Relaxed structures from a DFT study of an ordered alloy with C on 1 of 8 N sites in AlN (P63mc); wurtzite structure, neutral Al8N7C cell of symmetry Cm, in shear on (10-10) along [-12-10]

They can include metastable forms, forms that only their symmetry keeps from distorting, and reference structures, such as a clean host or a free molecule. Many lattices were held, and may come from another functional.

The crystal with its guest (Al8N7C, net moment 1 μB), relaxed in r2SCAN with the lattice free:
{"group": "Cm", "cell": {"a": 10.803, "b": 6.309, "c": 4.989, "beta": 91.38}, "sites": [["Al", "2a", 0.1642, 0.5, 0.5098], ["Al", "2a", 0.1652, 0, 0.4979], ["Al", "2a", 0.3339, 0, 0.9947], ["Al", "2a", 0.341, 0.5, 0.9799], ["Al", "4b", 0.0858, 0.2505, 0.0016], ["Al", "4b", 0.4166, 0.2399, 0.4912], ["C", "2a", 0.3326, 0.5, 0.3818], ["N", "2a", 0.1661, 0, 0.8806], ["N", "2a", 0.1681, 0.5, 0.8918], ["N", "2a", 0.331, 0, 0.3745], ["N", "4b", 0.083, 0.2512, 0.3823], ["N", "4b", 0.4191, 0.2455, 0.8738]]}

The crystal with its guest (8 Al, 1 C and 7 N atoms, net moment 1 μB), relaxed in r2SCAN with its shear strain held at 1.4% and its other strains free:
16
Lattice="-0.0987 4.9951 0 -2.9955 0.0721 5.4427 3.2566 0.0721 5.4427" pbc="T T T"
Al -0.036 2.574 1.823
N -0.043 4.476 1.806
Al 0.104 0.055 3.611
N 0.043 1.956 3.622
Al -1.548 2.513 4.481
Al 1.599 2.549 4.544
N -1.545 4.42 4.497
N 1.566 4.459 4.539
Al 1.736 0.094 6.34
Al -1.438 4.978 6.306
C -1.444 1.983 6.356
N 1.681 1.995 6.358
Al 0.152 2.557 7.314
N 0.116 4.463 7.27
N 0.158 1.99 9.086
Al 0.121 5.09 9.068

The crystal with its guest (8 Al, 1 C and 7 N atoms, net moment 1 μB), relaxed in r2SCAN with its shear strain held at 3.5% and its other strains free:
16
Lattice="-0.0917 5.0044 0 -2.8758 0.0732 5.4399 3.3657 0.0732 5.4399" pbc="T T T"
Al 0.005 2.583 1.817
N -0.008 4.481 1.805
Al 0.18 0.055 3.606
N 0.13 1.959 3.617
Al -1.458 2.523 4.48
Al 1.688 2.557 4.544
N -1.453 4.426 4.495
N 1.653 4.467 4.54
Al 1.87 0.098 6.338
Al -1.291 4.988 6.301
C -1.282 1.975 6.351
N 1.827 2.001 6.354
Al 0.306 2.571 7.314
N 0.267 4.472 7.271
N 0.359 1.995 9.083
Al 0.321 5.103 9.063

The crystal with its guest (8 Al, 1 C and 7 N atoms, net moment 1 μB), relaxed in r2SCAN with its shear strain held at 7% and its other strains free:
16
Lattice="-0.0782 5.0145 0 -2.6714 0.0661 5.4461 3.5425 0.0661 5.4461" pbc="T T T"
Al 0.075 2.587 1.812
N 0.051 4.48 1.813
Al 0.307 0.05 3.608
N 0.278 1.957 3.611
Al -1.301 2.531 4.487
N -1.297 4.429 4.504
Al 1.836 2.559 4.553
N 1.795 4.471 4.553
Al 2.089 0.091 6.346
C -1.01 1.956 6.345
Al -1.044 4.987 6.307
N 2.07 1.996 6.355
Al 0.565 2.575 7.328
N 0.519 4.472 7.29
N 0.695 1.988 9.09
Al 0.654 5.104 9.073

The crystal with its guest (8 Al, 1 C and 7 N atoms, net moment 1 μB), relaxed in r2SCAN with its shear strain held at 10.5% and its other strains free:
16
Lattice="-0.0657 5.0158 0 -2.4626 0.0577 5.4633 3.7147 0.0577 5.4633" pbc="T T T"
Al 0.145 2.584 1.814
N 0.11 4.473 1.827
Al 0.435 0.042 3.616
N 0.426 1.952 3.609
Al -1.14 2.53 4.504
N -1.142 4.425 4.527
Al 1.982 2.554 4.574
N 1.933 4.466 4.582
C -0.738 1.939 6.344
Al -0.795 4.975 6.325
Al 2.307 0.08 6.368
N 2.31 1.987 6.365
N 0.769 4.462 7.329
Al 0.823 2.57 7.355
N 1.031 1.976 9.111
Al 0.985 5.093 9.101

The crystal with its guest (8 Al, 1 C and 7 N atoms, net moment 1 μB), relaxed in r2SCAN with its shear strain held at 14% and its other strains free:
16
Lattice="-0.0566 5.0093 0 -2.2487 0.0487 5.4903 3.8815 0.0487 5.4903" pbc="T T T"
Al 0.215 2.574 1.821
N 0.168 4.461 1.848
Al 0.562 0.035 3.629
N 0.572 1.945 3.61
Al -0.978 2.523 4.53
Al 2.122 2.543 4.606
N -0.988 4.415 4.561
N 2.063 4.455 4.623
C -0.467 1.924 6.35
Al 2.524 0.068 6.4
N 2.547 1.974 6.384
Al -0.545 4.955 6.352
Al 1.079 2.557 7.398
N 1.015 4.447 7.384
N 1.365 1.961 9.144
Al 1.312 5.072 9.146

The crystal with its guest (8 Al, 1 C and 7 N atoms, net moment 1 μB), relaxed in r2SCAN with its shear strain held at 17.5% and its other strains free:
16
Lattice="-0.0487 4.9956 0 -2.0313 0.0425 5.5208 4.0447 0.0425 5.5208" pbc="T T T"
Al 0.287 2.561 1.831
N 0.228 4.445 1.871
Al 0.689 0.028 3.642
N 0.718 1.938 3.61
Al -0.814 2.513 4.558
Al 2.257 2.528 4.644
N -0.836 4.402 4.6
N 2.188 4.44 4.672
Al 2.741 0.057 6.437
C -0.195 1.913 6.354
N 2.784 1.963 6.407
Al -0.29 4.929 6.377
Al 1.333 2.542 7.445
N 1.259 4.429 7.446
N 1.697 1.948 9.182
Al 1.636 5.047 9.197

The crystal with its guest (8 Al, 1 C and 7 N atoms, net moment 0.8 μB), relaxed in r2SCAN with its shear strain held at 24.5% and its other strains free:
16
Lattice="-0.0287 4.9511 0 -1.5808 0.0226 5.5746 4.3549 0.0226 5.5746" pbc="T T T"
Al 0.45 2.519 1.839
N 0.381 4.394 1.898
N 1 1.91 3.582
Al 0.908 4.954 3.641
Al -0.496 2.476 4.61
Al 2.478 2.47 4.749
N -0.538 4.364 4.663
N 2.399 4.394 4.794
C 0.386 1.892 6.319
Al 0.277 4.85 6.389
N 3.269 1.926 6.451
Al 3.165 4.971 6.508
Al 1.845 2.492 7.549
N 1.766 4.376 7.582
N 2.331 1.908 9.26
Al 2.264 4.97 9.299

The crystal with its guest (8 Al, 1 C and 7 N atoms, net moment 0.9 μB), relaxed in r2SCAN with its shear strain held at 22.75% and its other strains free:
16
Lattice="-0.0376 4.962 0 -1.6975 0.0344 5.5645 4.2815 0.0344 5.5645" pbc="T T T"
Al 0.4 2.534 1.842
N 0.331 4.414 1.897
N 0.93 1.924 3.597
Al 0.839 4.978 3.648
Al -0.574 2.488 4.602
Al 2.435 2.494 4.713
N -0.612 4.376 4.653
N 2.354 4.41 4.757
C 0.227 1.902 6.344
N 3.142 1.945 6.44
Al 0.118 4.877 6.397
Al 3.076 0.04 6.49
Al 1.714 2.512 7.523
N 1.632 4.397 7.548
N 2.181 1.927 9.242
Al 2.111 4.997 9.275

The crystal with its guest (8 Al, 1 C and 7 N atoms, net moment 1 μB), relaxed in r2SCAN with its shear strain held at 21% and its other strains free:
16
Lattice="-0.0416 4.9744 0 -1.81 0.0372 5.552 4.2038 0.0372 5.552" pbc="T T T"
Al 0.36 2.543 1.84
N 0.293 4.425 1.89
N 0.861 1.929 3.605
Al 0.773 4.995 3.65
Al -0.652 2.496 4.589
N -0.686 4.385 4.638
Al 2.381 2.507 4.689
N 2.302 4.421 4.728
C 0.083 1.905 6.352
N 3.021 1.952 6.43
Al -0.023 4.896 6.396
Al 2.962 0.047 6.474
Al 1.587 2.522 7.499
N 1.506 4.408 7.515
N 2.022 1.934 9.223
Al 1.954 5.015 9.252

The crystal with its guest (Al8N7C, net moment 1 μB), relaxed in PBEsol with the lattice free:
{"group": "P3m1", "cell": {"a": 6.252, "c": 5.065}, "sites": [["Al", "1a", 0, 0, 0.981], ["Al", "1b", "1/3", "2/3", 0.501], ["Al", "3d", 0.0001, 0.5001, 0.0004], ["Al", "3d", 0.3404, 0.1702, 0.5033], ["C", "1a", 0, 0, 0.3697], ["N", "1b", "1/3", "2/3", 0.8797], ["N", "3d", 0.0014, 0.5007, 0.3782], ["N", "3d", 0.3391, 0.1695, 0.8773]]}

The crystal with its guest (8 Al, 1 C and 7 N atoms, net moment 1 μB), relaxed in PBEsol with its shear strain held at 1.4% and its other strains free:
16
Lattice="-0.0055 5.0635 0 -3.0498 0.0007 5.4168 3.2009 0.0007 5.4168" pbc="T T T"
Al -0.01 2.552 1.816
N -0.009 4.446 1.816
Al 0.054 0.002 3.607
N 0.06 1.916 3.608
Al -1.512 2.548 4.472
Al 1.619 2.537 4.511
N -1.511 4.442 4.479
N 1.613 4.455 4.511
Al 1.655 0.003 6.315
C -1.461 1.874 6.315
N 1.658 1.916 6.308
Al -1.47 4.968 6.315
Al 0.132 2.546 7.244
N 0.12 4.44 7.237
Al 0.128 0.003 9.025
N 0.122 1.915 9.03

The crystal with its guest (8 Al, 1 C and 7 N atoms, net moment 0.9 μB), relaxed in PBEsol with its shear strain held at 3.5% and its other strains free:
16
Lattice="-0.018 5.0552 0 -2.9333 0.0071 5.4277 3.3119 0.0071 5.4277" pbc="T T T"
Al 0.023 2.553 1.813
N 0.016 4.449 1.817
Al 0.133 0.006 3.611
N 0.136 1.92 3.61
Al -1.442 2.542 4.48
Al 1.696 2.536 4.523
N -1.438 4.439 4.489
N 1.682 4.454 4.524
Al 1.792 0.01 6.327
C -1.31 1.886 6.323
N 1.795 1.923 6.322
Al -1.332 4.967 6.322
Al 0.273 2.542 7.271
N 0.254 4.44 7.256
Al 0.319 0.011 9.044
N 0.31 1.921 9.05

The crystal with its guest (8 Al, 1 C and 7 N atoms), relaxed in PBEsol with its shear strain held at 7% and its other strains free:
16
Lattice="-0.0166 5.0636 0 -2.7374 0.0067 5.4212 3.495 0.0067 5.4212" pbc="T T T"
Al 0.082 2.564 1.792
N 0.066 4.454 1.815
N 0.279 1.919 3.599
Al 0.246 5.063 3.605
Al 1.841 2.543 4.523
Al -1.313 2.551 4.48
N -1.298 4.444 4.486
N 1.816 4.46 4.525
Al 2.015 0.012 6.321
C -1.04 1.882 6.308
N 2.033 1.925 6.311
Al -1.089 4.978 6.313
Al 0.52 2.549 7.271
N 0.498 4.444 7.257
Al 0.638 0.014 9.033
N 0.638 1.922 9.039

The crystal with its guest (8 Al, 1 C and 7 N atoms), relaxed in PBEsol with its shear strain held at 10.5% and its other strains free:
16
Lattice="-0.015 5.0588 0 -2.5343 0.0057 5.4356 3.6709 0.0057 5.4356" pbc="T T T"
Al 0.144 2.563 1.789
N 0.118 4.451 1.826
N 0.422 1.917 3.597
Al 0.377 5.055 3.611
Al -1.165 2.547 4.493
Al 1.98 2.539 4.544
N -1.155 4.438 4.504
N 1.945 4.455 4.549
Al 2.235 0.012 6.339
C -0.777 1.88 6.308
N 2.271 1.923 6.322
Al -0.848 4.971 6.325
Al 0.771 2.545 7.297
N 0.737 4.439 7.289
Al 0.955 0.012 9.057
N 0.966 1.918 9.058

The crystal with its guest (8 Al, 1 C and 7 N atoms), relaxed in PBEsol with its shear strain held at 14% and its other strains free:
16
Lattice="-0.0108 5.0474 0 -2.3231 0.0044 5.4635 3.8387 0.0044 5.4635" pbc="T T T"
Al 0.211 2.556 1.796
N 0.174 4.443 1.846
N 0.567 1.914 3.598
Al 0.51 5.041 3.625
Al -1.007 2.538 4.516
N -1.006 4.428 4.539
Al 2.115 2.531 4.579
N 2.072 4.446 4.592
C -0.513 1.878 6.314
N 2.506 1.919 6.345
Al -0.601 4.955 6.349
Al 2.453 0.009 6.373
Al 1.022 2.536 7.341
N 0.976 4.428 7.345
N 1.294 1.912 9.094
Al 1.26 5.054 9.103

The crystal with its guest (8 Al, 1 C and 7 N atoms), relaxed in PBEsol with its shear strain held at 17.5% and its other strains free:
16
Lattice="-0.0093 5.0313 0 -2.1064 0.0013 5.4957 4.0011 0.0013 5.4957" pbc="T T T"
Al 0.279 2.545 1.807
N 0.227 4.43 1.868
N 0.711 1.908 3.599
Al 0.64 5.02 3.638
Al -0.849 2.524 4.543
Al 2.242 2.516 4.622
N -0.859 4.414 4.579
N 2.189 4.432 4.642
C -0.244 1.874 6.319
Al 2.669 0.003 6.41
N 2.74 1.912 6.371
Al -0.35 4.932 6.375
Al 1.272 2.523 7.393
N 1.212 4.413 7.41
N 1.62 1.902 9.135
Al 1.576 5.03 9.157

The crystal with its guest (8 Al, 1 C and 7 N atoms), relaxed in PBEsol with its shear strain held at 24.5% and its other strains free:
16
Lattice="-0.0058 4.9734 0 -1.656 0.0013 5.5675 4.3087 0.0013 5.5675" pbc="T T T"
Al 0.435 2.509 1.829
N 0.364 4.389 1.903
N 0.985 1.896 3.581
Al 0.899 4.955 3.647
Al -0.538 2.482 4.607
Al 2.447 2.466 4.744
N -0.567 4.373 4.66
N 2.389 4.392 4.777
C 0.322 1.876 6.307
N 3.212 1.901 6.436
Al 0.198 4.859 6.4
Al 3.112 4.966 6.496
Al 1.772 2.483 7.529
N 1.697 4.373 7.567
N 2.245 1.887 9.246
Al 2.192 4.964 9.287

The crystal with its guest (8 Al, 1 C and 7 N atoms), relaxed in PBEsol with its shear strain held at 22.75% and its other strains free:
16
Lattice="-0.0054 4.9918 0 -1.7714 0.0015 5.5493 4.2346 0.0015 5.5493" pbc="T T T"
Al 0.392 2.52 1.826
N 0.324 4.402 1.9
N 0.92 1.9 3.59
Al 0.837 4.976 3.651
Al -0.613 2.496 4.591
N -0.638 4.386 4.642
Al 2.408 2.483 4.706
N 2.349 4.404 4.737
C 0.174 1.875 6.316
N 3.094 1.905 6.417
Al 0.051 4.884 6.402
Al 2.996 4.988 6.473
Al 1.647 2.496 7.489
N 1.574 4.386 7.524
N 2.096 1.892 9.213
Al 2.044 4.985 9.251

The crystal with its guest (8 Al, 1 C and 7 N atoms), relaxed in PBEsol with its shear strain held at 21% and its other strains free:
16
Lattice="-0.0062 5.007 0 -1.8841 0.0012 5.5321 4.1578 0.0012 5.5321" pbc="T T T"
Al 0.354 2.529 1.819
N 0.29 4.413 1.891
N 0.852 1.903 3.595
Al 0.772 4.993 3.649
Al -0.689 2.507 4.575
N -0.711 4.396 4.621
Al 2.357 2.496 4.676
N 2.299 4.415 4.705
C 0.033 1.874 6.32
N 2.976 1.908 6.402
Al -0.087 4.902 6.396
Al 2.882 5.006 6.453
Al 1.523 2.506 7.457
N 1.452 4.396 7.486
N 1.94 1.895 9.187
Al 1.889 5.001 9.22

The crystal with its guest (Al8N7C, net moment 1 μB), relaxed in RPBE with the lattice free:
{"group": "P3m1", "cell": {"a": 6.315, "c": 5.127}, "sites": [["Al", "1a", 0, 0, 0.5012], ["Al", "1c", "2/3", "1/3", 0.9821], ["Al", "3d", 0.0069, 0.5035, 0.504], ["Al", "3d", 0.1667, 0.3334, 0.0003], ["C", "1c", "2/3", "1/3", 0.3687], ["N", "1a", 0, 0, 0.8795], ["N", "3d", 0.0058, 0.5029, 0.8769], ["N", "3d", 0.166, 0.332, 0.3779]]}

The crystal with its guest (8 Al, 1 C and 7 N atoms, net moment 1 μB), relaxed in RPBE with its shear strain held at 1.4% and its other strains free:
16
Lattice="-0.0057 5.1261 0 -3.0802 0.001 5.4716 3.2337 0.001 5.4716" pbc="T T T"
Al -0.009 2.587 1.834
N -0.009 4.499 1.834
Al 0.054 0.002 3.643
N 0.061 1.939 3.645
Al -1.527 2.583 4.518
N -1.526 4.495 4.524
Al 1.636 2.57 4.556
N 1.63 4.509 4.557
Al 1.672 0.003 6.38
C -1.475 1.892 6.379
N 1.675 1.939 6.372
Al -1.485 5.036 6.379
Al 0.133 2.581 7.317
N 0.122 4.494 7.31
Al 0.13 0.003 9.116
N 0.124 1.938 9.121

The crystal with its guest (8 Al, 1 C and 7 N atoms, net moment 1 μB), relaxed in RPBE with its shear strain held at 3.5% and its other strains free:
16
Lattice="-0.0269 5.1152 0 -2.9629 0.0152 5.4849 3.346 0.0152 5.4849" pbc="T T T"
Al 0.022 2.594 1.831
N 0.011 4.508 1.834
Al 0.134 0.012 3.648
N 0.133 1.948 3.649
Al -1.463 2.576 4.527
N -1.459 4.493 4.536
Al 1.709 2.574 4.572
N 1.692 4.512 4.572
Al 1.811 0.021 6.394
C -1.328 1.915 6.391
N 1.809 1.956 6.391
Al -1.35 5.04 6.384
N 0.25 4.5 7.332
Al 0.27 2.583 7.351
N 0.309 1.954 9.147
Al 0.296 5.138 9.139

The crystal with its guest (8 Al, 1 C and 7 N atoms, net moment 0.9 μB), relaxed in RPBE with its shear strain held at 7% and its other strains free:
16
Lattice="-0.0501 5.0984 0 -2.7661 0.0344 5.5033 3.5321 0.0344 5.5033" pbc="T T T"
Al 0.074 2.602 1.828
N 0.05 4.519 1.838
Al 0.267 0.024 3.654
N 0.261 1.959 3.653
Al -1.34 2.567 4.542
Al 1.839 2.578 4.595
N -1.336 4.489 4.553
N 1.806 4.515 4.596
Al 2.04 0.047 6.415
C -1.08 1.943 6.406
N 2.039 1.979 6.414
Al -1.121 5.044 6.392
Al 0.508 2.586 7.391
N 0.473 4.508 7.365
N 0.625 1.975 9.18
Al 0.593 5.147 9.169

The crystal with its guest (8 Al, 1 C and 7 N atoms), relaxed in RPBE with its shear strain held at 10.5% and its other strains free:
16
Lattice="-0.018 5.1185 0 -2.5626 0.0057 5.4902 3.7114 0.0057 5.4902" pbc="T T T"
Al 0.143 2.595 1.805
N 0.117 4.501 1.844
N 0.426 1.937 3.635
Al 0.376 5.113 3.648
Al -1.177 2.579 4.54
Al 2.007 2.569 4.588
N -1.168 4.49 4.551
N 1.967 4.506 4.593
Al 2.256 0.011 6.403
C -0.789 1.901 6.375
N 2.292 1.944 6.386
Al -0.866 5.036 6.391
Al 0.777 2.576 7.368
N 0.741 4.49 7.361
Al 0.965 0.012 9.147
N 0.978 1.941 9.148

The crystal with its guest (8 Al, 1 C and 7 N atoms), relaxed in RPBE with its shear strain held at 14% and its other strains free:
16
Lattice="-0.0154 5.1092 0 -2.3513 0.0035 5.515 3.883 0.0035 5.515" pbc="T T T"
Al 0.21 2.59 1.811
N 0.171 4.494 1.862
N 0.572 1.933 3.637
Al 0.508 5.101 3.661
Al -1.019 2.57 4.561
Al 2.146 2.562 4.619
N -1.02 4.479 4.582
N 2.096 4.498 4.631
Al 2.475 0.01 6.433
C -0.526 1.898 6.381
N 2.53 1.941 6.405
Al -0.62 5.022 6.412
Al 1.031 2.567 7.406
N 0.983 4.48 7.41
Al 1.284 0.006 9.188
N 1.31 1.933 9.178

The crystal with its guest (8 Al, 1 C and 7 N atoms), relaxed in RPBE with its shear strain held at 17.5% and its other strains free:
16
Lattice="-0.0116 5.0939 0 -2.1336 0.0019 5.5481 4.0482 0.0019 5.5481" pbc="T T T"
Al 0.278 2.581 1.821
N 0.227 4.483 1.886
N 0.717 1.928 3.638
Al 0.642 5.083 3.677
Al -0.856 2.558 4.589
N -0.869 4.466 4.622
Al 2.279 2.549 4.66
N 2.22 4.484 4.681
C -0.257 1.896 6.39
N 2.767 1.935 6.432
Al -0.368 5.002 6.44
Al 2.693 0.006 6.471
Al 1.286 2.556 7.458
N 1.224 4.466 7.475
N 1.642 1.926 9.222
Al 1.59 5.094 9.243

The crystal with its guest (8 Al, 1 C and 7 N atoms), relaxed in RPBE with its shear strain held at 21% and its other strains free:
16
Lattice="-0.0099 5.0745 0 -1.912 0.0019 5.5798 4.2094 0.0019 5.5798" pbc="T T T"
Al 0.349 2.569 1.833
N 0.285 4.469 1.908
N 0.86 1.924 3.635
Al 0.773 5.061 3.688
Al -0.696 2.544 4.617
Al 2.401 2.534 4.706
N -0.72 4.451 4.663
N 2.335 4.47 4.734
C 0.016 1.896 6.391
Al 2.914 0.003 6.507
N 3.003 1.931 6.457
Al -0.109 4.979 6.462
Al 1.539 2.543 7.512
N 1.466 4.452 7.543
N 1.967 1.92 9.263
Al 1.909 5.072 9.297

The crystal with its guest (8 Al, 1 C and 7 N atoms), relaxed in RPBE with its shear strain held at 24.5% and its other strains free:
16
Lattice="-0.0097 5.0479 0 -1.6842 0.0023 5.6118 4.3645 0.0023 5.6118" pbc="T T T"
Al 0.426 2.553 1.845
N 0.354 4.45 1.925
N 0.996 1.919 3.624
Al 0.902 5.032 3.69
Al -0.541 2.525 4.646
N -0.574 4.433 4.699
Al 2.504 2.512 4.764
N 2.436 4.452 4.798
C 0.299 1.897 6.38
N 3.242 1.925 6.486
Al 0.166 4.946 6.47
Al 3.133 5.047 6.546
Al 1.79 2.527 7.573
N 1.711 4.434 7.615
N 2.28 1.913 9.31
Al 2.219 5.042 9.354

The crystal with its guest (8 Al, 1 C and 7 N atoms), relaxed in RPBE with its shear strain held at 28% and its other strains free:
16
Lattice="-0.0086 5.0108 0 -1.4463 0.0044 5.6433 4.5094 0.0044 5.6433" pbc="T T T"
Al 0.537 2.533 1.838
N 0.472 4.423 1.907
N 1.109 1.913 3.589
Al 1.014 4.995 3.658
Al -0.403 2.499 4.667
N -0.442 4.41 4.716
Al 2.543 2.47 4.864
N 2.484 4.435 4.896
C 0.624 1.907 6.336
Al 0.512 4.892 6.43
N 3.494 1.92 6.533
Al 3.392 5.005 6.599
Al 2.053 2.504 7.662
N 1.983 4.412 7.707
N 2.55 1.906 9.392
Al 2.495 5.009 9.433

The crystal with its guest (8 Al, 1 C and 7 N atoms), relaxed in RPBE with its shear strain held at 22.75% and its other strains free:
16
Lattice="-0.0095 5.0623 0 -1.7983 0.002 5.5977 4.2872 0.002 5.5977" pbc="T T T"
Al 0.387 2.561 1.838
N 0.318 4.46 1.918
N 0.929 1.922 3.63
Al 0.838 5.048 3.691
Al -0.616 2.535 4.632
Al 2.455 2.524 4.735
N -0.645 4.443 4.683
N 2.388 4.462 4.767
C 0.156 1.896 6.388
N 3.121 1.929 6.473
Al 0.026 4.963 6.47
Al 3.017 5.064 6.53
Al 1.664 2.536 7.544
N 1.588 4.444 7.582
N 2.125 1.917 9.289
Al 2.064 5.058 9.329
